Relaxed structures from a DFT study of the aqueous equilibrium [Fe(H2O)6]³⁺ + CHO2⁻ ⇌ [Fe(CHO2)(H2O)5]²⁺ + H2O; ligand, in any protonation state: formate

They can include metastable forms and fragments. Learned potentials proposed many of the starting structures.

A dissolved species (1 C, 1 Fe, 11 H and 7 O atoms, charge +2, sextet), relaxed in B3LYP-D4 in a continuum of water:
20
pbc="F F F"
Fe 0.183 -0.024 0.142
O -0.774 1.583 -0.289
C -1.974 1.848 -0.706
O -2.847 1.002 -0.912
H -2.172 2.925 -0.871
O 0.775 -0.296 -1.829
O -0.222 0.013 2.167
O 1.884 1.065 0.585
O 1.257 -1.779 0.466
O -1.525 -1.12 -0.122
H 0.475 0.389 -2.452
H 1.727 -0.423 -1.994
H -0.759 -0.713 2.532
H 0.524 0.15 2.777
H 2.011 1.901 0.103
H 2.738 0.598 0.571
H 1.058 -2.279 1.277
H 1.326 -2.43 -0.254
H -1.47 -1.909 -0.688
H -2.216 -0.502 -0.503

A dissolved species (1 C, 1 Fe, 13 H and 8 O atoms, charge +2, sextet), relaxed in B3LYP-D4 in a continuum of water:
23
pbc="F F F"
Fe -0.049 -0.036 0.242
O -0.598 1.498 -0.775
C -0.439 1.915 -1.991
O 0.223 1.338 -2.856
H -0.958 2.868 -2.215
O -0.089 1.336 1.975
O 1.163 -0.709 -1.445
O 0.526 -1.816 1.127
O -1.477 -1.225 -1.01
O -1.838 -0.398 1.371
O 1.986 0.632 0.537
H 0.454 2.132 1.847
H 0.219 0.942 2.81
H 0.938 -1.596 -1.77
H 0.917 -0.067 -2.169
H 1.474 -1.995 1.25
H 0.073 -2.082 1.946
H -1.461 -0.952 -1.944
H -1.271 -2.176 -1.018
H -2.566 -0.69 0.795
H -2.156 0.375 1.868
H 2.341 0.603 1.441
H 2.588 0.104 -0.017

A dissolved species (1 C, 1 Fe, 11 H and 7 O atoms, charge +2, sextet), relaxed in B3LYP-D4 in a continuum of water:
20
pbc="F F F"
Fe -0.176 -0.14 -0.056
O 1.262 -1.113 0.773
C 2.413 -0.783 1.269
O 2.817 0.376 1.396
H 3.036 -1.641 1.588
O 0.655 1.606 0.588
O 0.804 0.01 -1.879
O -1.05 -1.863 -0.758
O -1.392 -0.23 1.617
O -1.712 0.955 -0.954
H 1.587 1.402 0.898
H 1.162 0.886 -2.108
H -1.476 0.582 2.147
H -2.278 1.487 -0.368
H -1.998 -1.844 -0.98
H -1.482 1.521 -1.711
H 0.676 2.37 -0.014
H -2.294 -0.578 1.495
H -0.885 -2.693 -0.277
H 0.33 -0.31 -2.667

A dissolved species (1 C, 1 Fe, 11 H and 7 O atoms, charge +2, sextet), relaxed in B3LYP-D4 in a continuum of water:
20
pbc="F F F"
Fe 0.065 -0.098 -0.105
O 0.682 1.693 0.266
C 0.357 2.578 1.154
O -0.464 2.4 2.059
H 0.885 3.546 1.051
O -1.051 -0.102 1.595
O -0.61 -2.023 -0.553
O -1.572 0.553 -1.2
O 1.589 -1.014 0.955
O 1.196 -0.125 -1.818
H -1.979 -0.392 1.544
H -1.025 0.835 1.96
H 0.02 -2.763 -0.497
H -1.132 -2.156 -1.363
H -2.447 0.232 -0.919
H -1.53 0.437 -2.166
H 1.327 -1.605 1.683
H 2.267 -1.486 0.44
H 1.458 -0.982 -2.198
H 1.963 0.471 -1.887

A dissolved species (1 C, 1 Fe, 11 H and 7 O atoms, charge +2, sextet), relaxed in B3LYP-D4 in a continuum of water:
20
pbc="F F F"
Fe -0.186 -0.12 -0.116
O 0.632 1.153 -1.307
C 1.405 2.18 -1.144
O 1.752 2.633 -0.05
H 1.746 2.649 -2.088
O 1.537 -1.267 0.06
O 0.372 1.024 1.472
O -2.04 0.801 -0.186
O -0.765 -1.313 -1.685
O -1.064 -1.486 1.198
H -2.791 0.264 -0.497
H -1.816 -1.175 1.732
H 1.005 1.727 1.134
H -1.017 -2.234 -1.5
H 2.042 -1.172 0.887
H 1.455 -2.223 -0.107
H 0.756 0.597 2.258
H -2.337 1.254 0.623
H -0.214 -1.321 -2.487
H -0.474 -1.971 1.802

A dissolved species (1 C, 1 Fe, 11 H and 7 O atoms, charge +2, sextet), relaxed in B3LYP-D4 in a continuum of water:
20
pbc="F F F"
Fe 0.025 0.206 -0.07
O 0.616 -1.286 1.24
C 0.726 -2.509 1.028
O 0.514 -3.081 -0.104
H 1.026 -3.183 1.847
O -1.975 -0.018 0.45
O 1.999 0.726 -0.436
O -0.531 1.931 -1.115
O -0.061 -1.032 -1.463
O 0.174 1.443 1.631
H -0.264 2.31 1.593
H -2.428 0.736 0.867
H -1.43 1.94 -1.487
H 2.326 1.567 -0.072
H -0.714 -0.962 -2.18
H 2.31 0.674 -1.356
H -0.045 1.059 2.497
H 0.243 -2.371 -0.809
H -2.575 -0.365 -0.232
H 0.066 2.214 -1.83

A dissolved species (1 C, 1 Fe, 11 H and 7 O atoms, charge +2, sextet), relaxed in B3LYP-D4 in a continuum of water:
20
pbc="F F F"
Fe 0.223 0.043 0.028
O -0.796 1.632 -0.349
C -2.046 1.874 -0.59
O -2.921 1.01 -0.694
H -2.291 2.948 -0.704
O 0.914 -0.147 -1.917
O -0.255 0.05 2.048
O 1.895 1.146 0.493
O 1.31 -1.694 0.444
O -1.403 -1.1 -0.421
H 0.52 -0.859 -2.451
H 1.878 -0.206 -2.041
H -0.914 -0.603 2.342
H 0.487 -0.001 2.678
H 1.981 2.033 0.102
H 2.767 0.719 0.437
H 1.04 -2.22 1.218
H 1.446 -2.323 -0.286
H -2.188 -0.48 -0.521
H -1.647 -1.822 0.183

A dissolved species (1 C, 1 Fe, 11 H and 7 O atoms, charge +2, sextet), relaxed in B3LYP-D4 in a continuum of water:
20
pbc="F F F"
Fe 0.116 -0.119 -0.065
O 0.747 1.661 0.327
C 0.401 2.557 1.197
O -0.471 2.404 2.057
H 0.962 3.509 1.121
O -1.104 -0.079 1.559
O -0.55 -2.054 -0.497
O -1.454 0.532 -1.256
O 1.589 -1.037 1.063
O 1.325 -0.189 -1.723
H -2.034 -0.346 1.452
H -1.074 0.858 1.923
H -1.075 -2.197 -1.304
H 0.088 -2.786 -0.442
H -2.355 0.357 -0.931
H -1.44 0.271 -2.194
H 1.302 -1.689 1.726
H 2.325 -1.444 0.572
H 1.14 -0.85 -2.413
H 1.562 0.642 -2.172

A dissolved species with 12 outer waters (1 C, 1 Fe, 35 H and 19 O atoms, charge +2, sextet), relaxed in B3LYP-D4 in a continuum of water:
56
pbc="F F F"
Fe -0.74 0.536 0.862
O -2.065 2.018 1.075
C -3.173 2.295 0.499
O -3.791 1.537 -0.273
H -3.59 3.295 0.733
O -0.13 1.303 -0.935
O -1.227 -0.191 2.735
O 0.702 1.638 1.777
O 0.428 -1.075 0.593
O -2.236 -0.584 -0.052
H -0.568 1.021 -1.786
H 0.854 1.349 -1.105
H -1.861 -0.96 2.689
H -0.46 -0.472 3.302
H 0.654 2.618 1.573
H 1.65 1.359 1.625
H 1.188 -1.3 1.205
H 0.709 -1.36 -0.324
H -1.991 -1.129 -0.856
H -2.953 0.061 -0.305
O -3.712 1.783 -3.07
H -3.865 1.749 -2.102
H -4.447 1.285 -3.459
O 2.523 -1.636 2.092
H 2.954 -0.786 1.842
H 2.093 -1.464 2.959
O 2.922 -0.616 -3.1
H 2.27 -1.238 -2.691
H 2.595 -0.453 -3.998
O 1.184 -2.148 -1.693
H 0.275 -2.374 -1.989
H 1.561 -2.91 -1.192
O 2.505 1.391 -1.375
H 2.818 2.236 -1.733
H 2.71 0.703 -2.069
O 2.507 -3.745 0.115
H 2.115 -4.551 0.484
H 2.525 -3.108 0.859
O 3.194 0.879 1.194
H 3.926 1.437 1.496
H 3.097 1.047 0.222
O 0.502 4.219 1.201
H 0.31 4.318 0.254
H 1.317 4.726 1.342
O -1.306 0.579 -3.227
H -2.198 1.02 -3.255
H -0.843 0.845 -4.036
O -3.026 -2.097 2.193
H -2.912 -1.784 1.271
H -2.692 -3.008 2.194
O -1.504 -1.92 -2.243
H -1.448 -1.094 -2.788
H -2.169 -2.482 -2.668
O 0.902 -0.94 4.254
H 1.233 -0.194 4.781
H 0.687 -1.629 4.904

A dissolved species with 12 outer waters (1 C, 1 Fe, 35 H and 19 O atoms, charge +2, sextet), relaxed in B3LYP-D4 in a continuum of water:
56
pbc="F F F"
Fe -0.067 -0.907 -0.278
O 0.413 -2.51 0.824
C 0.672 -3.727 0.512
O 0.542 -4.227 -0.617
H 1.036 -4.355 1.351
O -1.995 -0.987 0.459
O 1.85 -0.749 -0.929
O -0.602 0.683 -1.447
O -0.594 -2.184 -1.824
O 0.41 0.321 1.21
H 0.056 1.256 1.217
H -2.319 -0.188 0.962
H -1.554 0.746 -1.756
H 2.433 -0.063 -0.489
H -0.355 -1.921 -2.761
H 2.147 -0.875 -1.872
H 0.557 0.014 2.151
H -0.177 -3.065 -1.604
H -2.685 -1.267 -0.189
H -0.027 0.892 -2.232
O 3.425 1.018 0.281
H 3.202 1.159 1.233
H 3.346 1.895 -0.125
O 2.829 1.472 2.976
H 3.607 1.484 3.555
H 2.216 0.808 3.365
O 0.853 1.159 -3.649
H 0.972 2.054 -4.001
H 1.739 0.747 -3.631
O -1.65 0.453 4.457
H -2.084 0.664 3.597
H -2.2 -0.239 4.856
O -2.661 1.126 1.951
H -3.553 1.504 1.905
H -2.038 1.854 1.713
O 0.827 -0.307 3.73
H 0.963 -1.25 3.904
H -0.073 -0.08 4.094
O -3.373 -1.879 -1.69
H -4.022 -2.593 -1.781
H -2.499 -2.252 -1.928
O 1.297 3.773 2.93
H 1.006 3.968 3.834
H 1.886 2.983 3.012
O -0.581 2.771 1.301
H 0.053 3.233 1.916
H -0.547 3.248 0.458
O 2.634 -1.024 -3.46
H 3.451 -1.51 -3.651
H 1.916 -1.479 -3.945
O 0.008 -1.433 -4.292
H 0.028 -0.455 -4.323
H -0.568 -1.722 -5.017
O -3.098 0.783 -2.328
H -3.38 -0.146 -2.167
H -3.675 1.325 -1.769
